Relaxed surfaces of WLi6Zn3Ga2S12 (P222)

Miller indices refer to the conventional cell with roughly a = 5.5 Å, b = 5.5 Å, c = 15.9 Å. A slab's termination, or an adsorbate's site, needn't be the most stable one. Unless it was free, the lattice is the bulk crystal's, which may come from another functional.

A (001) slab (8 Ga, 24 Li, 48 S, 4 W and 12 Zn atoms), relaxed in r2SCAN with the first 48 atoms held:
96
Lattice="10.816 0 0 0 10.9218 0 0 0 31.3679" pbc="T T F"
Li 2.704 0 12.626
Li 8.112 0 12.626
Zn 0 2.73 12.626
Zn 5.408 2.73 12.626
Li 2.704 5.461 12.626
Li 8.112 5.461 12.626
Zn 0 8.191 12.626
Zn 5.408 8.191 12.626
S 1.349 1.394 13.99
S 6.757 1.394 13.99
S 4.059 4.067 13.99
S 9.467 4.067 13.99
S 1.349 6.855 13.99
S 6.757 6.855 13.99
S 4.059 9.527 13.99
S 9.467 9.527 13.99
Zn 0 0 15.327
Zn 5.408 0 15.327
Ga 2.704 2.73 15.283
Ga 8.112 2.73 15.283
Zn 0 5.461 15.327
Zn 5.408 5.461 15.327
Ga 2.704 8.191 15.283
Ga 8.112 8.191 15.283
S 4.002 1.395 16.623
S 9.41 1.395 16.623
S 1.406 4.066 16.623
S 6.814 4.066 16.623
S 4.002 6.856 16.623
S 9.41 6.856 16.623
S 1.406 9.527 16.623
S 6.814 9.527 16.623
Li 0 2.73 17.84
Li 5.408 2.73 17.84
Li 0 8.191 17.84
Li 5.408 8.191 17.84
Li 2.704 0 17.881
Li 8.112 0 17.881
Li 2.704 5.461 17.881
Li 8.112 5.461 17.881
S 1.245 1.257 19.618
S 6.653 1.257 19.618
S 4.163 4.204 19.618
S 9.571 4.204 19.618
S 1.245 6.718 19.618
S 6.653 6.718 19.618
S 4.163 9.665 19.618
S 9.571 9.665 19.618
Li 8.111 5.46 7.613
Li 8.11 10.92 7.614
Li 4.385 1.842 8.072
Li 1.022 3.618 8.072
Li 4.384 7.301 8.073
Li 1.024 9.081 8.073
S 1.552 1.395 8.609
S 6.692 1.429 8.579
S 9.532 4.032 8.579
S 3.857 4.066 8.609
S 1.552 6.856 8.609
S 6.692 6.89 8.579
S 3.857 9.526 8.609
S 9.532 9.493 8.579
Zn 0.031 0.131 9.901
Ga 8.112 2.73 9.887
Zn 5.377 5.329 9.901
Zn 0.031 5.592 9.901
Ga 8.112 8.191 9.887
Zn 5.377 10.79 9.901
Ga 2.704 2.731 10.086
Ga 2.704 8.191 10.087
S 9.445 1.413 11.235
S 6.78 4.047 11.236
S 9.445 6.874 11.235
S 6.78 9.508 11.236
S 4.096 1.362 11.288
S 1.312 4.099 11.288
S 4.096 6.823 11.288
S 1.312 9.56 11.288
W 5.372 0.029 20.926
Li 8.237 2.614 20.894
Li 2.59 2.816 20.875
W 5.451 5.429 20.923
W 10.78 5.489 20.926
Li 2.83 8.075 20.894
Li 7.998 8.279 20.876
W 0.043 10.89 20.924
S 3.992 1.23 22.19
S 6.821 4.207 22.171
S 9.399 6.69 22.19
S 1.415 9.669 22.171
S 9.642 1.135 22.279
S 1.184 4.295 22.255
S 4.233 6.596 22.28
S 6.591 9.757 22.255
Li 5.224 2.899 23.145
Li 10.648 8.344 23.146
